Relaxed structures: Pm-3m CsBr(110) on P-3m1 HfS2(0001)

5 cells of CsBr(110) on 12 of HfS2(0001), with [1-12] along [11-20]; the film is strained by +4.1% and +2.0% in the plane and −1.6% along its normal. The learned potential PET-MAD placed the film on the substrate, for up to three pairs of terminations. DFT then relaxed up to 6 Å on each side of the interface, with the rest of the substrate held and the rest of the film rigid, and the same atoms of each slab alone.

The interface (30 Br, 30 Cs, 48 Hf and 96 S atoms), relaxed in r2SCAN+rVV10:
204
Lattice="-10.8895 0 0 3.6298 -12.5741 0 0 0 51.84" pbc="T T F"
S -5.446 -11.534 6.534
S -1.817 -11.534 6.534
S 1.813 -11.534 6.534
S -7.261 -8.391 6.534
S -3.631 -8.391 6.534
S -0.002 -8.391 6.534
S -9.076 -5.247 6.534
S -5.446 -5.247 6.534
S -1.817 -5.247 6.534
S -7.261 -2.104 6.534
S -3.631 -2.104 6.534
S -0.002 -2.104 6.534
Hf -5.45 -9.444 7.97
Hf -1.82 -9.444 7.97
Hf 1.81 -9.444 7.97
Hf -7.265 -6.301 7.97
Hf -3.635 -6.301 7.97
Hf -0.005 -6.301 7.97
Hf -9.08 -3.157 7.97
Hf -5.45 -3.157 7.97
Hf -1.82 -3.157 7.97
Hf -7.265 -0.014 7.97
Hf -3.635 -0.014 7.97
Hf -0.005 -0.014 7.97
S -7.263 -10.486 9.405
S -3.633 -10.486 9.405
S -0.003 -10.486 9.405
S -5.448 -7.342 9.405
S -1.818 -7.342 9.405
S 1.812 -7.342 9.405
S -7.263 -4.199 9.405
S -3.633 -4.199 9.405
S -0.003 -4.199 9.405
S -9.078 -1.055 9.405
S -5.448 -1.055 9.405
S -1.818 -1.055 9.405
S -5.445 -11.526 12.416
S -1.815 -11.526 12.416
S 1.815 -11.526 12.416
S -7.26 -8.383 12.416
S -3.63 -8.383 12.416
S 0 -8.383 12.416
S -9.075 -5.239 12.416
S -5.445 -5.239 12.416
S -1.815 -5.239 12.416
S -7.26 -2.096 12.416
S -3.63 -2.096 12.416
S 0 -2.096 12.416
Hf -5.445 -9.431 13.852
Hf -1.815 -9.431 13.852
Hf 1.815 -9.431 13.852
Hf -7.26 -6.287 13.852
Hf -3.63 -6.287 13.852
Hf 0 -6.287 13.852
Hf -9.075 -3.143 13.852
Hf -5.445 -3.143 13.852
Hf -1.815 -3.143 13.852
Hf -7.26 0 13.852
Hf -3.63 0 13.852
Hf 0 0 13.852
S -7.26 -10.478 15.287
S -3.63 -10.478 15.287
S 0 -10.478 15.287
S -5.445 -7.335 15.287
S -1.815 -7.335 15.287
S 1.815 -7.335 15.287
S -7.26 -4.191 15.287
S -3.63 -4.191 15.287
S 0 -4.191 15.287
S -9.075 -1.048 15.287
S -5.445 -1.048 15.287
S -1.815 -1.048 15.287
S -5.445 -11.526 18.301
S -1.815 -11.526 18.301
S 1.815 -11.526 18.301
S -7.26 -8.383 18.301
S -3.63 -8.383 18.301
S 0 -8.383 18.301
S -9.075 -5.239 18.301
S -5.445 -5.239 18.301
S -1.815 -5.239 18.301
S -7.26 -2.096 18.301
S -3.63 -2.096 18.301
S 0 -2.096 18.301
Hf -5.445 -9.431 19.737
Hf -1.815 -9.431 19.737
Hf 1.815 -9.431 19.737
Hf -7.26 -6.287 19.737
Hf -3.63 -6.287 19.737
Hf 0 -6.287 19.737
Hf -9.075 -3.143 19.737
Hf -5.445 -3.143 19.737
Hf -1.815 -3.143 19.737
Hf -7.26 0 19.737
Hf -3.63 0 19.737
Hf 0 0 19.737
S -7.26 -10.478 21.173
S -3.63 -10.478 21.173
S 0 -10.478 21.173
S -5.445 -7.335 21.173
S -1.815 -7.335 21.173
S 1.815 -7.335 21.173
S -7.26 -4.191 21.173
S -3.63 -4.191 21.173
S 0 -4.191 21.173
S -9.075 -1.048 21.173
S -5.445 -1.048 21.173
S -1.815 -1.048 21.173
S -5.442 -11.507 24.189
S -1.815 -11.509 24.173
S 1.81 -11.521 24.185
S -7.257 -8.378 24.194
S -3.644 -8.377 24.197
S 0.008 -8.373 24.182
S -9.079 -5.232 24.186
S -5.43 -5.224 24.18
S -1.828 -5.231 24.188
S -7.273 -2.096 24.183
S -3.622 -2.091 24.181
S 0.003 -2.084 24.188
Hf -7.258 -12.553 25.617
Hf -3.617 -12.572 25.607
Hf -0.016 -12.569 25.625
Hf -1.81 -9.412 25.61
Hf 1.816 -9.433 25.624
Hf -7.243 -6.269 25.605
Hf -3.632 -6.287 25.64
Hf -0.016 -6.273 25.625
Hf -9.084 -3.148 25.631
Hf -5.446 -3.122 25.617
Hf -1.808 -3.135 25.619
Hf -5.454 -9.421 25.651
S 1.819 -7.321 27.046
S -5.448 -1.036 27.044
S -7.268 -10.476 27.076
S -3.625 -10.479 27.072
S -0.003 -10.469 27.064
S -5.451 -7.316 27.071
S -1.813 -7.332 27.061
S -7.257 -4.183 27.062
S -3.63 -4.173 27.079
S -0.007 -4.186 27.068
S -9.071 -1.042 27.054
S -1.815 -1.031 27.06
Cs -5.594 -12.459 30.446
Br 1.691 -11.273 30.397
Cs -1.925 -9.993 30.399
Br -5.58 -8.756 30.412
Br -1.939 -6.22 30.424
Cs -5.572 -4.999 30.364
Br -9.197 -3.727 30.394
Cs -1.925 -2.511 30.412
Br -5.582 -1.209 30.438
Cs 1.686 -7.508 30.554
Cs -0.124 -12.531 33.332
Br -3.752 -11.257 33.334
Cs -3.762 -7.491 33.337
Cs -0.131 -4.963 33.348
Br -3.764 -3.728 33.323
Cs -7.392 -2.47 33.33
Br -0.131 -1.209 33.334
Cs -7.384 -10.022 33.352
Br -0.145 -8.761 33.359
Br -7.372 -6.231 33.352
Cs -5.575 -12.524 36.295
Br 1.685 -11.267 36.295
Cs -1.945 -10.01 36.295
Br -5.575 -8.752 36.295
Cs 1.685 -7.495 36.295
Br -1.945 -6.237 36.295
Cs -5.575 -4.98 36.295
Br -9.204 -3.723 36.295
Cs -1.945 -2.465 36.295
Br -5.575 -1.208 36.295
Cs -0.13 -12.524 39.266
Br -3.76 -11.267 39.266
Cs -7.39 -10.01 39.266
Br -0.13 -8.752 39.266
Cs -3.76 -7.495 39.266
Br -7.39 -6.237 39.266
Cs -0.13 -4.98 39.266
Br -3.76 -3.723 39.266
Cs -7.39 -2.465 39.266
Br -0.13 -1.208 39.266
Cs -5.563 -12.516 42.248
Cs -1.933 -10.001 42.248
Cs 1.696 -7.486 42.248
Cs -5.563 -4.972 42.248
Cs -1.933 -2.457 42.248
Br 1.676 -11.271 42.252
Br -5.584 -8.757 42.252
Br -1.954 -6.242 42.252
Br -9.213 -3.727 42.252
Br -5.584 -1.212 42.252
Cs -0.127 -12.521 45.206
Br -3.758 -11.267 45.221
Cs -7.387 -10.006 45.206
Br -0.128 -8.752 45.221
Cs -3.757 -7.492 45.206
Br -7.388 -6.238 45.221
Cs -0.127 -4.977 45.206
Br -3.758 -3.723 45.221
Cs -7.387 -2.462 45.206
Br -0.128 -1.208 45.221

The strained slab of Pm-3m CsBr(110) alone (30 Br and 30 Cs atoms), relaxed in r2SCAN+rVV10:
60
Lattice="-10.8895 0 0 3.6298 -12.5741 0 0 0 28" pbc="T T F"
Br -5.582 -8.747 6.546
Br -1.951 -6.235 6.548
Br -5.578 -1.205 6.543
Cs -5.582 -12.515 6.574
Br 1.681 -11.263 6.553
Cs -1.943 -10.007 6.571
Cs 1.683 -7.487 6.579
Cs -5.578 -4.969 6.574
Br -9.209 -3.716 6.557
Cs -1.942 -2.46 6.57
Cs -0.138 -12.528 9.532
Br -3.766 -11.266 9.525
Cs -7.392 -10.013 9.529
Br -0.137 -8.754 9.527
Cs -3.762 -7.488 9.537
Br -7.396 -6.237 9.53
Cs -0.132 -4.975 9.526
Br -3.765 -3.722 9.524
Cs -7.39 -2.457 9.532
Br -0.138 -1.208 9.527
Cs -5.583 -12.526 12.531
Br 1.676 -11.268 12.531
Cs -1.953 -10.011 12.531
Br -5.583 -8.753 12.531
Cs 1.676 -7.496 12.531
Br -1.953 -6.239 12.531
Cs -5.583 -4.981 12.531
Br -9.213 -3.724 12.531
Cs -1.953 -2.466 12.531
Br -5.583 -1.209 12.531
Cs -0.139 -12.526 15.502
Br -3.768 -11.268 15.502
Cs -7.398 -10.011 15.502
Br -0.139 -8.753 15.502
Cs -3.768 -7.496 15.502
Br -7.398 -6.239 15.502
Cs -0.139 -4.981 15.502
Br -3.768 -3.724 15.502
Cs -7.398 -2.466 15.502
Br -0.139 -1.209 15.502
Cs -5.572 -12.517 18.484
Br 1.668 -11.273 18.488
Cs -1.942 -10.002 18.484
Br -5.592 -8.758 18.488
Cs 1.688 -7.487 18.484
Br -1.962 -6.243 18.488
Cs -5.572 -4.973 18.484
Br -9.222 -3.728 18.488
Cs -1.942 -2.458 18.484
Br -5.592 -1.213 18.488
Cs -0.136 -12.522 21.442
Cs -7.395 -10.007 21.442
Cs -3.766 -7.493 21.442
Cs -0.136 -4.978 21.442
Cs -7.395 -2.463 21.442
Br -3.767 -11.268 21.457
Br -0.137 -8.754 21.457
Br -7.397 -6.239 21.457
Br -3.767 -3.724 21.457
Br -0.137 -1.209 21.457
